Relaxed point defects in RbZr2Ti4Si10TeAs (Imm2)

Each is one defect in a periodic cell, named by the atoms that it adds and removes. Nearby atoms may have rearranged, and its site needn't be the most stable one. Unless it was free, the lattice is the bulk crystal's, which may come from another functional.

One interstitial He atom (As5HeRb5Si50Te5Ti20Zr10), relaxed in r2SCAN with the lattice free:
96
Lattice="7.1453 3.5934 0 10.7173 -3.5922 0.0001 -16.0761 5.3882 -25.8109" pbc="T T T"
Ti -12.519 5.378 -23.843
Ti -8.947 5.379 -23.843
Ti -5.374 5.378 -23.843
Ti -1.801 5.379 -23.843
Ti 1.771 5.378 -23.843
Si -7.16 3.582 -23.259
Si -3.588 3.582 -23.259
Si -0.016 3.582 -23.258
Si -7.16 7.175 -23.258
Si -3.588 7.175 -23.259
Si -3.588 1.786 -21.676
Si -10.733 5.378 -21.676
Si -7.16 5.378 -21.676
Si -3.588 5.379 -21.678
Si -0.015 5.379 -21.676
Ti -8.948 3.582 -21.109
Ti -5.373 3.582 -21.109
Ti -1.801 3.583 -21.109
Ti 1.771 3.583 -21.107
Ti -5.374 7.174 -21.109
Si -1.802 1.786 -19.108
Si -7.161 3.582 -19.103
Si -3.587 3.585 -19.099
Si -0.017 3.583 -19.102
Si 3.559 3.582 -19.102
Si -8.948 5.376 -19.107
Si -5.371 5.378 -19.104
Si -1.805 5.38 -19.104
Si 1.772 5.381 -19.107
Si -3.589 7.172 -19.099
Zr -3.581 1.793 -17.004
Zr -0.023 1.779 -17.004
Zr 3.564 1.779 -17.004
Zr -3.588 5.379 -16.994
Zr -0.023 5.386 -17.004
Te 1.77 3.583 -15.558
Te 1.767 0 -15.453
Te -5.371 3.571 -15.453
Te -1.792 3.586 -15.451
Te 5.333 3.579 -15.451
He 1.778 3.582 -12.664
Rb -0.052 1.72 -12.609
Rb 3.625 1.742 -12.609
Rb 7.133 1.788 -12.622
Rb -3.545 1.853 -12.609
Rb -0.075 5.419 -12.609
As 1.767 -0.004 -10.084
As 5.347 -0.017 -10.084
As -1.794 3.587 -10.088
As 5.337 3.578 -10.088
As 1.771 3.583 -9.87
Zr -3.578 1.791 -8.905
Zr -0.025 1.78 -8.904
Zr 3.563 1.777 -8.905
Zr 7.13 1.786 -8.927
Zr 10.696 1.796 -8.905
Si 3.557 -0.01 -6.739
Si 7.131 -0.006 -6.745
Si 10.698 -0.009 -6.739
Si -1.802 1.786 -6.735
Si 1.769 1.782 -6.737
Si 5.347 1.785 -6.742
Si 8.912 1.788 -6.742
Si 12.491 1.791 -6.737
Si 3.561 3.582 -6.739
Si 7.128 3.579 -6.745
Ti 1.769 -0.011 -4.731
Ti 5.345 -0.01 -4.731
Ti 8.916 -0.008 -4.73
Ti 12.488 -0.01 -4.734
Ti 5.343 3.58 -4.73
Si 7.13 -1.807 -4.185
Si -0.016 1.786 -4.185
Si 3.556 1.786 -4.186
Si 7.13 1.786 -4.183
Si 10.703 1.787 -4.185
Si 3.557 -0.01 -2.596
Si 7.13 -0.01 -2.595
Si 10.703 -0.009 -2.596
Si 14.274 -0.01 -2.596
Si 7.129 3.583 -2.595
Ti 8.916 -1.806 -1.988
Ti 1.771 1.785 -1.989
Ti 5.343 1.785 -1.988
Ti 8.916 1.788 -1.988
Ti 12.488 1.788 -1.989
Si 7.129 -1.806 -0.011
Si 10.702 -1.806 -0.011
Si 1.77 -0.011 -0.023
Si 5.343 -0.01 -0.023
Si 8.916 -0.01 -0.023
Si 12.488 -0.01 -0.023
Si 16.06 -0.009 -0.023
Si 3.557 1.786 -0.011
Si 7.13 1.786 -0.011
Si 10.702 1.787 -0.011
